Relaxed surfaces of CdS (C2/m)

Miller indices refer to the conventional cell with roughly a = 21.8 Å, b = 4.2 Å, c = 6.7 Å, beta = 89.3°. A slab's termination, or an adsorbate's site, needn't be the most stable one. Unless it was free, the lattice is the bulk crystal's, which may come from another functional.

A (100) slab (6 Cd and 6 S atoms), relaxed in r2SCAN+rVV10 with the first 4 atoms held:
12
Lattice="4.2291 0 0 0 6.7157 0 0 0 22.9492" pbc="T T F"
Cd 2.115 4.307 10.939
S 2.115 1.76 10.978
Cd 0 0.925 12.064
S 0 5.065 12.087
S 0 1.348 7.186
Cd 0 5.775 7.945
Cd 2.115 1.949 8.369
S 2.115 4.575 8.413
S 0 1.215 14.595
Cd 0 5.316 14.696
Cd 2.115 2.417 15.065
S 2.115 4.691 15.865

A (001) slab (12 Cd and 12 S atoms), relaxed in r2SCAN+rVV10:
24
Lattice="4.2291 0 0 2.1146 10.9144 0 0 0 25.4406" pbc="T T F"
S 4.229 8.527 7.243
S 4.229 1.202 7.884
Cd 2.115 2.501 7.873
S 2.115 4.933 8.087
Cd 2.115 9.459 8.142
Cd 4.229 6.344 8.354
Cd 4.229 1.22 10.498
Cd 2.115 4.86 10.769
S 2.115 9.644 10.772
S 4.229 6.162 11.06
S 2.115 2.379 11.253
Cd 4.229 8.618 11.628
Cd 2.115 2.378 13.812
S 4.229 8.617 14.188
S 2.115 4.834 14.381
S 4.229 1.352 14.668
Cd 4.229 6.136 14.672
Cd 2.115 9.776 14.942
Cd 2.115 4.652 17.086
Cd 4.229 1.538 17.298
S 4.229 6.063 17.354
Cd 4.229 8.495 17.567
S 2.115 9.795 17.557
S 2.115 2.469 18.197

A (110) slab (18 Cd and 18 S atoms), relaxed in r2SCAN+rVV10:
36
Lattice="6.7157 0 0 -0.1328 11.1166 0 0 0 25.9337" pbc="T T F"
S 4.659 1.837 6.997
S 1.409 4.606 7.539
Cd 2.444 2.419 7.848
Cd 5.803 3.805 7.825
S 5.249 9.01 8.374
Cd 5.324 0.357 8.911
S 1.268 0.59 9.125
Cd 0.862 9.201 9.139
S 5.139 5.133 9.899
Cd 1.116 5.306 9.941
Cd 4.567 7.59 10.292
S 2.009 7.584 10.566
S 4.637 1.134 11.251
Cd 2.094 1.21 11.446
Cd 5.466 3.462 11.765
S 1.418 3.61 11.809
S 5.266 8.231 12.659
Cd 1.127 8.262 12.853
Cd 5.323 10.753 13.081
S 1.184 10.784 13.275
S 5.165 4.288 14.125
Cd 1.117 4.437 14.169
Cd 4.488 6.688 14.488
S 1.945 6.765 14.683
S 4.574 0.315 15.367
Cd 2.016 0.309 15.641
Cd 5.467 2.593 15.993
S 1.443 2.766 16.035
S 5.315 7.309 16.809
Cd 5.588 9.815 16.795
Cd 1.259 7.542 17.023
S 1.201 10.006 17.56
Cd 0.78 4.093 18.109
Cd 4.139 5.48 18.086
S 5.174 3.292 18.395
S 1.924 6.062 18.937

A (31-1) slab (24 Cd and 24 S atoms), relaxed in r2SCAN+rVV10:
48
Lattice="7.9364 0 0 3.2681 12.1937 0 0 0 27.2022" pbc="T T F"
S 5.665 1.565 8.138
S 7.813 9.754 8.328
Cd 7.543 3.017 8.547
Cd 9.658 11.411 8.538
Cd 8.876 7.601 8.577
S 7.368 5.537 8.745
S 4.032 10.736 8.934
S 2 2.62 9.106
S 3.181 6.668 9.189
Cd 4.389 1.998 10.223
Cd 1.704 4.886 10.206
Cd 1.375 0.467 10.361
Cd 5.525 6.009 10.36
Cd 3.567 8.875 10.536
Cd 7.327 9.903 10.795
S 3.644 0.047 11.661
S 4.906 3.963 11.735
S 5.735 8.158 11.694
S 9.501 9.232 12.064
S 7.834 1.021 12.386
S 8.85 5.002 12.559
Cd 7.026 3.313 13.023
Cd 10.145 11.17 13.505
Cd 3.181 4.309 13.586
Cd 9.136 7.309 13.616
Cd 2.171 0.448 13.697
Cd 5.291 8.305 14.179
S 3.467 6.616 14.643
S 4.482 10.597 14.816
S 2.816 2.386 15.138
S 6.581 3.46 15.509
S 7.411 7.655 15.467
S 8.672 11.571 15.542
Cd 4.989 1.715 16.407
Cd 0.813 2.743 16.666
Cd 6.791 5.609 16.842
Cd 3.005 11.151 16.841
Cd 2.676 6.732 16.996
Cd 7.927 9.62 16.979
S 9.136 4.95 18.013
S 10.317 8.998 18.097
S 0.348 0.882 18.268
S 4.949 6.081 18.457
Cd 3.44 4.017 18.625
Cd 2.658 0.207 18.664
Cd 4.773 8.601 18.655
S 4.504 1.864 18.874
S 6.652 10.053 19.064

A (510) slab (24 Cd and 24 S atoms), relaxed in r2SCAN+rVV10:
48
Lattice="6.7157 0 0 -0.1328 15.1951 0 0 0 26.2676" pbc="T T F"
S 4.591 9.537 7.032
S 1.226 7.008 7.847
Cd 2.303 9.206 7.823
S 5.098 13.758 8.021
Cd 5.643 7.721 8.292
Cd 5.156 11.332 8.667
Cd 0.728 13.693 8.703
S 1.231 11.24 8.819
S 5.191 2.576 9.094
Cd 0.824 2.286 9.741
Cd 4.631 0.234 9.795
S 2.049 0.181 10.042
Cd 1.955 6.565 10.198
S 4.516 6.607 10.246
Cd 5.283 4.294 10.94
S 1.209 4.336 11.124
S 4.974 10.704 11.149
Cd 0.904 10.772 11.278
S 1.234 8.336 11.876
Cd 5.25 8.309 11.942
S 5.125 14.753 12.187
Cd 0.997 14.734 12.361
Cd 4.308 12.437 12.83
S 1.765 12.431 12.964
S 4.553 3.728 13.304
Cd 2.009 3.722 13.438
Cd 5.32 1.425 13.907
S 1.192 1.405 14.081
Cd 1.067 7.85 14.325
S 5.084 7.823 14.392
Cd 5.414 5.386 14.989
S 1.343 5.455 15.119
S 5.109 11.823 15.144
Cd 1.034 11.865 15.327
S 1.801 9.552 16.022
Cd 4.362 9.594 16.07
S 4.401 0.783 16.225
Cd 1.819 0.73 16.473
Cd 5.494 13.873 16.526
S 1.127 13.583 17.174
S 5.086 4.919 17.449
Cd 5.589 2.466 17.564
Cd 1.161 4.827 17.6
Cd 0.674 8.438 17.976
S 1.219 2.401 18.247
Cd 4.014 6.953 18.445
S 5.091 9.151 18.421
S 1.726 6.621 19.236

A (310) slab (18 Cd and 18 S atoms), relaxed in r2SCAN+rVV10:
36
Lattice="6.7157 0 0 -0.1328 12.6234 0 0 0 22.9842" pbc="T T F"
S 4.649 9.372 6.922
S 5.278 1.022 6.979
S 5.268 5.195 7.072
Cd 0.874 1.267 7.69
Cd 0.872 5.128 7.833
Cd 2.411 9.442 7.815
Cd 5.314 11.416 8.184
Cd 4.673 3.083 8.274
Cd 5.234 7.4 8.331
S 1.306 11.557 8.453
S 2.109 3.166 8.632
S 1.155 7.482 8.658
S 5.007 11.42 10.735
S 5.315 2.971 10.761
S 4.507 7.277 10.788
Cd 1.176 3.037 11.033
Cd 0.923 11.592 10.952
Cd 1.975 7.344 11.06
Cd 4.475 0.9 11.924
Cd 5.274 5.208 11.951
Cd 5.394 9.276 12.032
S 1.944 0.968 12.196
S 1.135 5.273 12.223
S 1.31 9.448 12.249
S 5.295 0.762 14.326
S 4.341 5.078 14.352
S 5.011 9.311 14.531
Cd 1.216 0.844 14.653
Cd 1.777 5.161 14.71
Cd 1.003 9.452 14.8
Cd 5.578 3.116 15.151
Cd 3.907 11.426 15.169
Cd 5.576 6.977 15.294
S 1.182 3.05 15.912
S 1.172 7.223 16.005
S 1.668 11.496 16.062

A (010) slab (30 Cd and 30 S atoms), relaxed in r2SCAN+rVV10:
60
Lattice="6.7157 0 0 -0.2656 21.8272 0 0 0 22.8383" pbc="T T F"
S 5.184 5.888 7.008
S 1.924 8.73 7.048
S 4.526 13.097 7.048
S 1.266 15.94 7.008
S 1.311 1.38 7.086
S 5.139 20.447 7.086
Cd 0.786 6.623 7.453
Cd 5.664 15.204 7.453
Cd 5.581 1.027 7.647
Cd 0.869 20.8 7.647
Cd 4.166 7.992 7.704
Cd 2.284 13.836 7.704
Cd 1.983 2.453 9.224
Cd 1.201 9.695 9.244
Cd 5.25 12.132 9.244
Cd 4.467 19.374 9.224
Cd 5.464 4.777 9.261
S 1.449 4.949 9.256
S 5.31 9.571 9.281
S 1.14 12.256 9.281
S 5.001 16.879 9.256
Cd 0.986 17.05 9.261
S 4.558 2.428 9.376
S 1.892 19.399 9.376
Cd 5.437 1.227 11.419
S 1.306 1.335 11.419
S 5.189 6.083 11.419
Cd 1.15 6.208 11.419
Cd 4.515 8.523 11.419
S 1.955 8.616 11.419
S 4.495 13.211 11.419
Cd 1.935 13.304 11.419
Cd 5.3 15.62 11.419
S 1.261 15.745 11.419
S 5.144 20.492 11.419
Cd 1.013 20.6 11.419
S 4.558 2.428 13.463
S 1.892 19.399 13.463
Cd 1.983 2.453 13.614
Cd 5.464 4.777 13.577
S 1.449 4.949 13.582
S 5.31 9.571 13.557
Cd 1.201 9.695 13.594
Cd 5.25 12.132 13.594
S 1.14 12.256 13.557
S 5.001 16.879 13.582
Cd 0.986 17.05 13.577
Cd 4.467 19.374 13.614
Cd 4.166 7.992 15.134
Cd 2.284 13.836 15.134
Cd 5.581 1.027 15.191
Cd 0.869 20.8 15.191
Cd 0.786 6.623 15.385
Cd 5.664 15.204 15.385
S 1.311 1.38 15.753
S 5.184 5.888 15.83
S 1.924 8.73 15.79
S 4.526 13.097 15.79
S 1.266 15.94 15.83
S 5.139 20.447 15.753

A (311) slab (24 Cd and 24 S atoms), relaxed in r2SCAN+rVV10 with the first 18 atoms held:
48
Lattice="7.9364 0 0 -3.4928 12.1313 0 0 0 27.2082" pbc="T T F"
S 5.095 2.443 11.597
S 4.373 6.683 11.812
S 3.272 10.674 11.882
S 1.172 1.458 12.107
S 0.071 5.449 12.177
S -0.652 9.688 12.391
Cd -1.301 7.365 13.064
Cd -2.485 11.252 13.126
Cd 0.687 3.448 13.579
Cd 1.503 10.246 13.629
Cd 4.675 2.442 14.082
Cd 3.491 6.328 14.144
S 2.842 4.006 14.817
S 2.119 8.245 15.031
S 4.511 0.105 15.101
S 6.855 3.02 15.327
S 5.754 7.011 15.397
S -2.905 11.251 15.611
S 7.285 0.991 8.312
S 6.261 4.959 8.382
Cd -2.157 11.745 8.393
Cd 0.208 3.322 8.533
Cd -0.734 7.165 8.625
S -2.25 9.178 8.692
S 3.707 0.031 8.834
S 2.504 4.017 9.014
S 1.56 8.042 9.236
Cd 0.115 9.997 10.01
Cd 2.963 1.919 10.33
Cd 3.858 8.789 10.317
Cd 1.993 5.879 10.56
Cd 6.902 0.871 10.792
Cd 5.825 4.72 10.835
Cd 6.717 0.691 16.417
Cd 4.302 8.974 16.374
Cd 0.197 7.815 16.648
Cd 6.269 4.905 16.892
Cd -0.773 11.775 16.878
Cd 2.075 3.697 17.198
S 0.63 5.652 17.973
S -0.314 9.677 18.194
S 1.976 1.531 18.374
S 4.44 4.516 18.516
Cd 2.924 6.529 18.584
Cd 1.982 10.372 18.676
Cd 4.347 1.949 18.815
S 3.865 8.735 18.826
S 6.334 0.572 18.896

A (710) slab (30 Cd and 30 S atoms), relaxed in r2SCAN+rVV10:
60
Lattice="6.7157 0 0 -0.1328 18.3904 0 0 0 28.1311" pbc="T T F"
S 4.605 7.881 7.085
S 1.257 5.262 7.462
Cd 2.326 7.422 7.834
Cd 5.692 5.905 8.03
S 5.117 11.916 8.724
Cd 5.173 9.42 8.956
S 1.243 9.297 9.095
Cd 0.745 11.737 9.393
Cd 1.928 4.264 9.677
S 4.511 4.439 9.731
S 1.27 1.857 9.856
Cd 5.705 2.381 10.474
S 5.078 15.682 10.451
Cd 4.512 13.257 10.759
S 1.928 13.178 10.991
Cd 0.721 15.317 11.035
S 4.971 8.391 11.304
Cd 0.909 8.385 11.424
S 1.191 5.867 11.554
Cd 5.182 5.913 11.674
Cd 1.988 1.145 12.127
S 4.541 1.101 12.264
Cd 5.182 17.09 12.541
S 1.107 17.154 12.688
S 5.122 12.177 13.002
Cd 0.995 12.134 13.153
Cd 4.301 9.787 13.279
S 1.753 9.758 13.36
Cd 1.021 5.035 13.908
S 5.042 4.988 13.999
S 1.276 2.528 14.132
Cd 5.297 2.481 14.223
S 4.432 16.149 14.772
Cd 1.883 16.119 14.852
Cd 5.19 13.772 14.978
S 1.063 13.73 15.129
S 5.078 8.752 15.443
Cd 1.002 8.816 15.591
S 1.776 6.415 15.867
Cd 4.329 6.371 16.004
Cd 1.135 1.603 16.457
S 5.127 1.649 16.577
Cd 5.275 17.522 16.708
S 1.214 17.515 16.827
Cd 5.463 10.589 17.096
S 4.256 12.729 17.14
Cd 1.673 12.649 17.372
Cd 0.613 5.135 17.657
S 1.107 10.225 17.68
S 5.047 5.659 18.275
S 1.806 3.077 18.401
Cd 4.389 3.252 18.454
Cd 5.439 14.169 18.738
S 4.941 16.609 19.036
Cd 1.011 16.487 19.176
S 1.068 13.991 19.407
Cd 0.625 1.612 20.101
Cd 3.992 0.094 20.297
S 5.06 2.254 20.669
S 1.579 18.025 21.046
